Relaxed structures from a DFT study of Ca on In's site at the antiphase boundary on (110) in InP (F-43m)

They can include metastable forms and reference structures, such as a clean host or a free molecule. Learned potentials proposed many of the starting structures, and made any amorphous part.

A guest at one site (CaIn95P96, charge -1), relaxed in r2SCAN:
192
Lattice="0 11.8138 0 -12.5304 0 0 0 0 33.4291" pbc="T T T"
P -8.346 4.736 0.986
P -4.183 4.736 0.986
P 0.001 4.748 1.002
P -8.363 10.673 1.003
P -4.166 10.673 1.002
P 0.001 10.663 0.95
In -10.444 3.269 1.098
In -6.265 3.257 1.08
In -2.085 3.269 1.098
In -10.446 9.185 1.084
In -6.265 9.215 1.071
In -2.084 9.185 1.084
In -8.324 6.247 3.041
In -4.205 6.247 3.041
In -8.363 0.328 3.1
In -4.166 0.328 3.1
In 0.001 0.289 3.057
In 0.001 6.237 3.083
P -10.451 1.806 3.2
P -6.265 1.793 3.18
P -2.078 1.806 3.2
P -10.42 7.682 3.151
P -6.265 7.749 3.157
P -2.109 7.683 3.151
P 0.001 10.517 5.009
P -8.305 4.813 5.128
P -4.224 4.814 5.128
P 0.001 4.765 5.155
P -8.364 10.669 5.172
P -4.165 10.669 5.172
In -6.265 3.288 5.282
In -10.383 3.367 5.276
In -2.146 3.367 5.276
In -10.433 9.16 5.268
In -6.265 9.222 5.281
In -2.096 9.159 5.268
Ca -0.001 0.487 7.029
In -8.334 6.084 7.346
In -4.196 6.084 7.346
In 0.001 6.092 7.341
In -8.335 0.19 7.362
In -4.195 0.19 7.362
P -6.265 1.713 7.362
P -10.233 1.886 7.379
P -2.298 1.886 7.378
P -10.422 7.599 7.368
P -6.265 7.642 7.367
P -2.107 7.599 7.368
In 0 10.177 9.153
P -6.264 2.694 9.352
P -10.398 2.769 9.389
P -2.131 2.769 9.389
In 0.001 4.247 9.383
In -8.319 4.273 9.415
In -4.209 4.274 9.415
P -10.445 8.576 9.359
P -6.265 8.623 9.358
P -2.084 8.576 9.36
In -8.38 10.123 9.372
In -4.15 10.123 9.372
In -10.468 1.115 11.417
In -6.265 1.108 11.426
In -2.061 1.115 11.417
In -10.429 7.024 11.429
In -2.101 7.024 11.429
In -6.265 7.067 11.457
P 0.001 11.432 11.475
P -8.364 11.475 11.546
P -4.166 11.475 11.546
P -8.326 5.585 11.597
P -4.203 5.585 11.597
P 0 5.574 11.564
P -10.443 2.614 13.526
P -6.265 2.6 13.534
P -2.087 2.614 13.526
P -10.448 8.533 13.525
P -2.082 8.533 13.525
In -8.348 4.079 13.634
In -4.182 4.079 13.634
In 0 4.09 13.621
P -6.265 8.556 13.551
In -8.365 10.012 13.622
In -4.164 10.011 13.622
In 0.001 10.029 13.584
In -10.448 1.148 15.62
In -6.265 1.135 15.627
In -2.082 1.148 15.62
In -10.443 7.056 15.611
In -6.265 7.052 15.62
In -2.086 7.056 15.611
P -8.354 5.576 15.707
P -4.175 5.576 15.707
P 0.001 5.577 15.703
P -8.36 11.486 15.71
P -4.17 11.486 15.71
P 0.001 11.481 15.699
P -10.442 2.625 17.718
P -6.265 2.623 17.718
P -2.087 2.625 17.718
P -10.443 8.526 17.715
P -6.265 8.529 17.719
P -2.087 8.526 17.715
In -8.353 4.1 17.791
In -4.176 4.1 17.791
In 0.001 4.102 17.788
In -8.356 10.003 17.789
In -4.174 10.003 17.789
In 0.001 10.006 17.782
In -10.442 1.141 19.787
In -6.265 1.14 19.788
In -2.087 1.141 19.787
In -10.442 7.048 19.788
In -6.265 7.049 19.79
In -2.088 7.048 19.788
P -8.353 5.574 19.893
P -4.177 5.574 19.893
P 0.001 5.574 19.892
P -8.354 11.48 19.89
P -4.176 11.48 19.89
P 0.001 11.479 19.887
P -10.441 2.61 21.868
P -6.265 2.61 21.869
P -2.088 2.611 21.868
P -10.441 8.518 21.868
P -6.265 8.519 21.87
P -2.088 8.518 21.868
In -8.353 4.077 21.981
In -4.177 4.077 21.981
In 0.001 4.077 21.981
In -8.354 9.986 21.981
In -4.176 9.986 21.981
In 0.001 9.985 21.977
In -10.442 1.286 24.047
In -6.265 1.285 24.048
In -2.087 1.286 24.047
In -10.442 7.192 24.047
In -6.265 7.193 24.048
In -2.088 7.192 24.047
P -8.353 5.653 24.069
P -4.177 5.653 24.069
P 0.001 5.653 24.069
P -8.353 11.561 24.069
P -4.176 11.56 24.069
P 0.001 11.561 24.063
In -10.441 3.137 26.082
In -6.265 3.136 26.082
In -2.088 3.137 26.082
P -8.352 4.676 26.06
P -4.177 4.676 26.06
P 0.001 4.676 26.061
In -10.442 9.045 26.08
In -6.265 9.046 26.082
In -2.088 9.045 26.08
P -8.354 10.584 26.061
P -4.176 10.584 26.061
P 0 10.585 26.055
In 0.001 0.347 28.139
In -8.352 6.252 28.147
In -4.177 6.252 28.147
In 0.001 6.252 28.149
In -8.354 0.344 28.151
In -4.175 0.344 28.151
P -10.441 1.814 28.263
P -6.265 1.81 28.262
P -2.088 1.814 28.263
P -10.441 7.718 28.258
P -6.265 7.721 28.261
P -2.088 7.717 28.259
P -8.35 4.758 30.237
P -4.179 4.758 30.237
P 0.001 4.759 30.24
P -8.355 10.662 30.241
P -4.174 10.662 30.241
P 0.001 10.659 30.219
In -10.441 3.287 30.343
In -6.265 3.28 30.342
In -2.089 3.287 30.343
In -10.442 9.185 30.34
In -6.265 9.189 30.343
In -2.087 9.185 30.34
In -8.361 0.326 32.341
In -4.169 0.326 32.341
In 0.001 0.328 32.31
In -8.352 6.23 32.341
In -4.178 6.23 32.341
In 0.001 6.229 32.347
P -10.444 1.806 32.414
P -6.265 1.79 32.408
P -2.085 1.806 32.414
P -10.441 7.706 32.414
P -6.265 7.712 32.418
P -2.089 7.706 32.414

A guest at one site (CaIn95P96, charge -1), relaxed in r2SCAN:
192
Lattice="0 11.8138 0 -12.5304 0 0 0 0 33.4291" pbc="T T T"
In -10.442 3.269 1.043
P -12.526 4.771 0.995
P -8.358 4.771 0.995
P -4.177 4.763 1.004
In -6.239 9.207 1.042
In -2.115 9.207 1.042
P -8.338 10.644 0.957
P -0.016 10.644 0.957
P -4.177 10.705 0.977
In -6.273 3.292 1.09
In -2.08 3.292 1.09
In -10.442 9.195 1.066
In -12.514 0.317 3.029
In -8.371 0.317 3.029
P -10.442 1.748 3.046
In -4.177 0.351 3.081
In -8.318 6.288 3.064
In -4.177 6.261 3.081
In -0.035 6.288 3.064
P -6.242 7.769 3.143
P -2.112 7.768 3.143
P -6.278 1.803 3.174
P -2.076 1.803 3.174
P -10.442 7.728 3.158
P -4.177 4.773 5.143
P -8.262 4.868 5.119
P -0.09 4.867 5.12
P -12.523 10.693 5.15
P -8.361 10.693 5.15
P -4.177 10.682 5.157
Ca -10.441 3.25 5.344
In -6.272 3.345 5.253
In -2.081 3.345 5.253
In -10.442 9.211 5.265
In -6.275 9.222 5.275
In -2.079 9.222 5.275
In -4.178 0.211 7.327
P -6.275 1.734 7.344
P -2.08 1.734 7.344
In -8.336 6.096 7.309
In -4.177 6.096 7.32
In -0.018 6.096 7.309
In -8.342 0.156 7.37
In -0.014 0.155 7.37
P -10.442 7.625 7.358
P -6.259 7.641 7.381
P -2.094 7.641 7.38
P -10.443 1.619 7.569
P -6.273 2.705 9.342
P -2.08 2.705 9.342
P -10.442 8.608 9.348
In -12.504 4.234 9.359
In -8.38 4.234 9.358
In -4.177 4.235 9.353
P -6.234 8.6 9.378
P -2.12 8.599 9.378
In -8.326 10.114 9.382
In -0.028 10.113 9.381
In -4.177 10.17 9.367
P -10.442 2.665 9.489
In -6.273 1.126 11.422
In -2.08 1.126 11.422
In -10.442 7.029 11.426
In -6.255 7.013 11.44
In -2.099 7.013 11.441
In -10.442 1.112 11.525
P -4.177 5.538 11.555
P -8.353 5.563 11.551
P -0.001 5.563 11.551
P -8.351 11.459 11.563
P -4.177 11.485 11.558
P -0.002 11.459 11.562
P -6.271 2.613 13.532
P -2.083 2.613 13.532
P -10.442 8.522 13.531
P -6.259 8.517 13.536
P -2.095 8.517 13.536
P -10.442 2.624 13.595
In -8.353 4.096 13.627
In -4.177 4.076 13.627
In -0.001 4.096 13.627
In -8.348 9.99 13.629
In -4.177 10.001 13.62
In -0.006 9.99 13.629
In -6.268 1.138 15.622
In -2.085 1.138 15.622
In -10.442 7.049 15.622
In -6.261 7.047 15.627
In -2.093 7.047 15.627
In -10.442 1.137 15.661
P -8.351 5.577 15.709
P -4.177 5.566 15.705
P -0.002 5.577 15.709
P -8.353 11.474 15.712
P -4.177 11.481 15.704
P 0 11.474 15.712
P -10.442 2.624 17.74
P -6.266 2.618 17.716
P -2.087 2.618 17.716
P -10.442 8.526 17.718
P -6.262 8.526 17.719
P -2.091 8.526 17.719
In -8.352 4.097 17.793
In -4.177 4.092 17.792
In -0.001 4.097 17.793
In -8.352 9.999 17.796
In -4.177 10.005 17.791
In -0.001 9.999 17.796
In -10.442 1.137 19.803
In -6.266 1.14 19.79
In -2.087 1.14 19.79
In -10.442 7.046 19.79
In -6.263 7.046 19.792
In -2.09 7.046 19.792
P -8.352 5.574 19.891
P -4.177 5.57 19.89
P -0.001 5.574 19.891
P -8.353 11.478 19.892
P -4.177 11.481 19.889
P 0 11.478 19.892
P -10.442 2.614 21.87
P -6.265 2.612 21.865
P -2.088 2.612 21.865
P -10.442 8.519 21.865
P -6.263 8.519 21.866
P -2.09 8.519 21.866
In -8.353 4.08 21.982
In -4.177 4.077 21.982
In 0 4.08 21.982
In -8.352 9.984 21.983
In -4.177 9.988 21.981
In -0.001 9.984 21.983
In -10.442 1.288 24.047
In -6.266 1.29 24.048
In -2.087 1.29 24.047
In -10.442 7.196 24.047
In -6.263 7.196 24.047
In -2.09 7.196 24.047
P -8.352 5.659 24.063
P -4.177 5.655 24.065
P -0.001 5.659 24.063
P -8.353 11.563 24.063
P -4.177 11.567 24.063
P 0 11.563 24.063
In -10.442 3.147 26.068
In -6.266 3.144 26.08
In -2.087 3.143 26.08
P -8.353 4.684 26.055
P -4.176 4.68 26.057
P 0 4.684 26.055
In -10.442 9.051 26.078
In -6.263 9.051 26.077
In -2.09 9.051 26.077
P -8.352 10.586 26.054
P -4.176 10.591 26.054
P -0.001 10.586 26.053
In -8.353 0.348 28.142
In 0 0.348 28.142
In -4.177 0.353 28.145
In -8.352 6.264 28.142
In -4.177 6.257 28.146
In -0.001 6.264 28.142
P -10.442 1.815 28.236
P -6.267 1.817 28.255
P -2.087 1.817 28.255
P -10.442 7.728 28.254
P -6.262 7.727 28.252
P -2.091 7.727 28.252
P -8.354 4.769 30.225
P -4.177 4.756 30.228
P 0 4.769 30.225
P -8.352 10.669 30.228
P -4.177 10.677 30.235
P -0.001 10.669 30.228
In -10.442 3.296 30.304
In -6.271 3.292 30.334
In -2.083 3.292 30.334
In -10.442 9.196 30.337
In -6.262 9.198 30.333
In -2.091 9.198 30.333
In -12.527 0.34 32.328
In -8.357 0.34 32.328
In -4.177 0.36 32.326
In -8.352 6.236 32.338
In -4.177 6.224 32.335
In -0.002 6.236 32.338
P -10.442 1.817 32.36
P -6.271 1.822 32.409
P -2.082 1.823 32.409
P -10.442 7.71 32.401
P -6.257 7.706 32.394
P -2.097 7.706 32.394

A guest at one site (CaIn95P96, charge -1), relaxed in r2SCAN:
192
Lattice="0 11.8138 0 -12.5304 0 0 0 0 33.4291" pbc="T T T"
P 0 10.548 0.837
P -8.328 4.79 0.976
P -4.201 4.79 0.976
P 0 4.761 0.996
In -10.444 9.159 1.033
In -2.086 9.159 1.033
P -8.366 10.669 1.009
P -4.164 10.669 1.008
In -10.41 3.316 1.089
In -6.265 3.287 1.086
In -2.119 3.316 1.09
In -6.265 9.217 1.075
Ca 0 0.328 3.045
In -8.357 0.369 3.082
In -4.173 0.37 3.082
In 0 6.246 3.076
In -8.35 6.256 3.069
In -4.181 6.256 3.069
P -6.265 1.809 3.178
P -10.332 1.919 3.188
P -2.198 1.919 3.188
P -10.439 7.718 3.165
P -6.265 7.736 3.167
P -2.091 7.718 3.165
P -8.368 10.67 5.145
P -4.162 10.67 5.145
P -8.321 4.825 5.177
P -4.209 4.826 5.177
P 0 4.778 5.159
In -6.265 3.315 5.262
In -10.399 3.353 5.264
In -2.131 3.354 5.264
In -10.447 9.173 5.302
In -6.265 9.233 5.262
In -2.083 9.173 5.302
P 0 10.57 5.261
In -8.366 0.193 7.313
In -4.164 0.194 7.313
In 0 0.182 7.349
P -10.445 1.741 7.347
P -6.265 1.72 7.349
P -2.084 1.741 7.347
In 0.001 6.096 7.333
In -8.318 6.108 7.364
In -4.211 6.108 7.364
P -10.422 7.604 7.393
P -2.108 7.604 7.393
P -6.265 7.672 7.38
P -10.439 2.702 9.349
P -2.091 2.702 9.349
P -6.265 2.682 9.35
In -8.344 4.229 9.367
In -4.186 4.229 9.367
In 0 4.238 9.36
P -10.443 8.617 9.364
P -6.265 8.642 9.371
P -2.086 8.617 9.364
In -8.362 10.167 9.363
In -4.168 10.167 9.362
In 0 10.169 9.391
In -10.445 1.13 11.431
In -6.265 1.116 11.432
In -2.085 1.13 11.431
In -10.441 7.034 11.432
In -6.265 7.037 11.429
In -2.088 7.034 11.433
P -8.351 5.566 11.549
P -4.178 5.566 11.549
P 0.001 5.566 11.548
P -8.359 11.475 11.558
P -4.171 11.475 11.557
P 0.001 11.476 11.583
P -10.441 2.624 13.531
P -6.265 2.619 13.527
P -2.088 2.624 13.531
P -10.442 8.523 13.536
P -6.265 8.527 13.532
P -2.087 8.523 13.536
In -8.352 4.097 13.622
In -4.178 4.097 13.622
In 0.001 4.098 13.622
In -8.355 9.999 13.624
In -4.174 9.999 13.624
In 0.001 9.998 13.642
In -10.441 1.146 15.621
In -6.265 1.144 15.619
In -2.088 1.146 15.621
In -10.441 7.049 15.626
In -2.089 7.048 15.626
In -6.265 7.052 15.623
P -8.351 5.575 15.705
P -4.178 5.575 15.705
P 0.001 5.575 15.705
P -8.353 11.483 15.703
P -4.176 11.482 15.703
P 0.001 11.485 15.715
P -10.441 2.622 17.715
P -6.265 2.619 17.714
P -2.089 2.622 17.715
P -10.441 8.528 17.717
P -6.265 8.53 17.715
P -2.088 8.528 17.717
In -8.352 4.096 17.791
In -4.177 4.096 17.791
In 0.001 4.096 17.791
In -8.353 10.005 17.791
In -4.176 10.005 17.791
In 0.001 10.004 17.796
In -10.441 1.14 19.79
In -6.265 1.139 19.789
In -2.088 1.14 19.79
In -10.441 7.045 19.79
In -6.265 7.048 19.79
In -2.089 7.045 19.79
P -8.352 5.572 19.887
P -4.177 5.572 19.887
P 0.001 5.572 19.888
P -8.353 11.479 19.888
P -4.176 11.479 19.888
P 0.001 11.481 19.889
P -10.44 2.611 21.864
P -6.265 2.609 21.865
P -2.089 2.612 21.865
P -10.441 8.516 21.864
P -6.265 8.519 21.865
P -2.088 8.516 21.864
In -8.352 4.077 21.981
In -4.177 4.077 21.981
In 0.001 4.077 21.981
In -8.354 9.984 21.982
In -4.176 9.984 21.982
In 0.001 9.982 21.977
In -10.442 1.288 24.048
In -6.265 1.286 24.05
In -2.088 1.288 24.048
In -10.441 7.193 24.047
In -6.265 7.195 24.048
In -2.088 7.193 24.047
P -8.352 5.655 24.061
P -4.178 5.655 24.061
P 0.001 5.654 24.062
P -8.354 11.561 24.065
P -4.176 11.561 24.065
P 0.001 11.562 24.05
P 0.001 10.585 26.039
In -10.44 3.143 26.081
In -6.265 3.139 26.082
In -2.089 3.143 26.081
P -8.351 4.679 26.053
P -4.178 4.679 26.053
P 0.001 4.679 26.055
In -10.443 9.045 26.079
In -6.265 9.046 26.082
In -2.087 9.045 26.079
P -8.355 10.582 26.056
P -4.175 10.582 26.056
In -8.36 0.345 28.148
In -4.169 0.345 28.148
In 0.001 0.351 28.117
In -8.351 6.253 28.146
In -4.179 6.253 28.146
In 0.001 6.252 28.151
P -10.443 1.818 28.254
P -6.265 1.8 28.25
P -2.087 1.817 28.255
P -10.44 7.718 28.253
P -6.265 7.725 28.26
P -2.09 7.718 28.253
P -8.344 4.742 30.22
P -4.185 4.742 30.22
P 0 4.753 30.233
P -8.36 10.676 30.241
P -4.169 10.675 30.241
P 0 10.665 30.183
In -10.442 3.279 30.347
In -6.265 3.263 30.335
In -2.088 3.279 30.347
In -10.445 9.192 30.335
In -6.265 9.214 30.332
In -2.085 9.192 30.335
In 0 0.3 32.301
In -8.325 6.235 32.307
In -4.205 6.234 32.307
In 0 6.231 32.338
In -8.364 0.334 32.354
In -4.166 0.334 32.353
P -10.452 1.81 32.422
P -6.265 1.8 32.419
P -2.078 1.81 32.423
P -10.419 7.675 32.376
P -6.265 7.739 32.399
P -2.111 7.675 32.376

A guest at one site (CaIn95P96, charge -1), relaxed in r2SCAN:
192
Lattice="0 11.8138 0 -12.5304 0 0 0 0 33.4291" pbc="T T T"
P -4.176 4.758 0.994
P -8.263 4.857 0.985
P -0.089 4.858 0.985
P -8.353 10.679 0.999
P -4.176 10.686 0.999
P 0.001 10.679 0.999
In -6.273 3.323 1.069
In -2.079 3.322 1.07
In -10.441 9.2 1.073
In -6.264 9.209 1.075
In -2.088 9.209 1.075
Ca -10.442 3.229 1.151
In -8.349 0.295 3.126
In -0.003 0.294 3.126
In -4.176 0.357 3.074
In -4.176 6.245 3.062
In -8.321 6.274 3.057
In -0.031 6.274 3.057
P -6.276 1.81 3.163
P -2.076 1.81 3.164
P -10.441 7.718 3.172
P -6.24 7.746 3.188
P -2.112 7.746 3.188
P -10.441 1.667 3.398
P -12.525 4.781 5.142
P -8.357 4.781 5.142
P -4.176 4.767 5.145
P -8.325 10.628 5.194
P -0.027 10.628 5.194
P -4.176 10.698 5.164
In -10.441 3.296 5.315
In -6.274 3.307 5.251
In -2.078 3.307 5.251
In -10.441 9.2 5.265
In -6.233 9.198 5.295
In -2.119 9.198 5.295
In -12.524 0.196 7.333
In -8.358 0.196 7.333
In -4.176 0.204 7.336
In -8.353 6.086 7.325
In -4.176 6.069 7.333
In 0.001 6.086 7.325
P -10.441 1.741 7.404
P -6.268 1.733 7.357
P -2.083 1.733 7.357
P -10.441 7.623 7.362
P -6.255 7.613 7.374
P -2.097 7.613 7.374
P -10.441 8.607 9.35
P -10.441 2.699 9.398
P -6.27 2.699 9.354
P -2.082 2.699 9.354
In -12.525 4.241 9.37
In -8.357 4.241 9.37
In -4.176 4.227 9.369
P -6.262 8.608 9.355
P -2.09 8.608 9.356
In -8.353 10.15 9.361
In 0.001 10.15 9.361
In -4.176 10.151 9.361
In -6.267 1.119 11.43
In -2.084 1.119 11.43
In -10.441 7.033 11.43
In -6.262 7.032 11.433
In -2.09 7.032 11.433
In -10.441 1.115 11.454
P -4.176 5.562 11.549
P -8.351 5.569 11.554
P 0 5.569 11.554
P -8.352 11.463 11.556
P -4.176 11.47 11.551
P 0.001 11.463 11.556
P -10.441 2.619 13.54
P -6.265 2.616 13.527
P -2.087 2.617 13.527
P -10.441 8.524 13.531
P -6.262 8.523 13.532
P -2.09 8.523 13.532
In -8.352 4.093 13.623
In -4.176 4.091 13.621
In 0 4.093 13.623
In -8.351 9.995 13.628
In -4.176 10 13.624
In -0.001 9.995 13.628
In -10.442 1.142 15.628
In -6.265 1.143 15.621
In -2.087 1.143 15.621
In -10.442 7.048 15.623
In -6.263 7.048 15.624
In -2.09 7.048 15.624
P -8.352 5.574 15.702
P -4.176 5.571 15.701
P 0 5.574 15.702
P -8.353 11.48 15.704
P -4.176 11.482 15.702
P 0 11.48 15.704
P -10.442 2.623 17.713
P -6.265 2.62 17.712
P -2.088 2.62 17.712
P -10.442 8.528 17.712
P -6.264 8.528 17.713
P -2.089 8.528 17.713
In -8.353 4.097 17.791
In -4.176 4.095 17.791
In 0 4.097 17.791
In -8.353 10.002 17.792
In -4.177 10.005 17.791
In 0 10.003 17.792
In -10.442 1.139 19.786
In -6.266 1.141 19.79
In -2.088 1.141 19.791
In -10.442 7.046 19.788
In -6.264 7.046 19.789
In -2.089 7.047 19.789
P -8.353 5.573 19.884
P -4.177 5.571 19.885
P -0.001 5.573 19.884
P -8.353 11.479 19.885
P -4.177 11.481 19.885
P 0 11.479 19.885
P -10.442 2.614 21.854
P -6.266 2.613 21.864
P -2.087 2.613 21.864
P -10.442 8.519 21.86
P -6.263 8.52 21.86
P -2.09 8.52 21.86
In -8.353 4.081 21.981
In -4.177 4.079 21.982
In 0.001 4.081 21.981
In -8.353 9.984 21.98
In -4.177 9.988 21.981
In 0 9.984 21.98
In -10.442 1.287 24.034
In -6.267 1.289 24.049
In -2.086 1.288 24.049
In -10.442 7.202 24.048
In -6.263 7.201 24.046
In -2.091 7.2 24.046
P -8.352 5.664 24.056
P -4.177 5.657 24.061
P -0.001 5.664 24.056
P -8.353 11.561 24.058
P -4.177 11.566 24.06
P 0 11.561 24.058
In -10.442 3.151 26.049
P -12.529 4.686 26.047
P -8.355 4.686 26.047
P -4.176 4.671 26.048
In -6.272 3.144 26.08
In -2.081 3.144 26.08
In -10.442 9.051 26.084
In -6.262 9.053 26.08
In -2.091 9.052 26.08
P -8.352 10.589 26.052
P -4.177 10.596 26.055
P -0.001 10.589 26.052
In -12.526 0.358 28.142
In -8.357 0.358 28.142
In -4.177 0.376 28.138
In -4.176 6.237 28.146
P -10.442 1.829 28.213
In -8.353 6.25 28.153
In 0 6.25 28.153
P -6.256 7.71 28.243
P -2.097 7.71 28.244
P -6.271 1.831 28.259
P -2.082 1.831 28.259
P -10.442 7.716 28.252
P -12.523 4.77 30.244
P -8.36 4.77 30.245
P -4.177 4.761 30.247
P -8.337 10.641 30.199
P -0.016 10.641 30.199
P -4.177 10.703 30.221
In -10.442 3.265 30.32
In -10.442 9.194 30.331
In -6.238 9.203 30.306
In -2.115 9.204 30.306
In -6.274 3.295 30.352
In -2.079 3.295 30.352
In -12.521 0.307 32.294
In -8.362 0.307 32.295
In -4.176 0.355 32.338
P -10.441 1.722 32.299
In -8.321 6.277 32.339
In -4.176 6.251 32.345
In -0.032 6.277 32.339
P -6.278 1.805 32.417
P -2.075 1.805 32.417
P -10.442 7.723 32.405
P -6.241 7.758 32.389
P -2.112 7.758 32.389
